Relaxed crystal structures

BaRh3B2 (P6/mmm), relaxed in r2SCAN:
{"group": "P6/mmm", "cell": {"a": 5.745, "c": 2.957}, "sites": [["Ba", "1a", 0, 0, 0], ["Rh", "3g", 0.5, 0, 0.5], ["B", "2c", "1/3", "2/3", 0]]}

YPd3B2 (P6/mmm), relaxed in r2SCAN:
{"group": "P6/mmm", "cell": {"a": 5.447, "c": 3.232}, "sites": [["Y", "1a", 0, 0, 0], ["Pd", "3g", 0.5, 0, 0.5], ["B", "2c", "1/3", "2/3", 0]]}

ZrRh3B2 (P6/mmm), relaxed in r2SCAN:
{"group": "P6/mmm", "cell": {"a": 5.37, "c": 3.02}, "sites": [["Zr", "1a", 0, 0, 0], ["Rh", "3g", 0.5, 0, 0.5], ["B", "2c", "1/3", "2/3", 0]]}
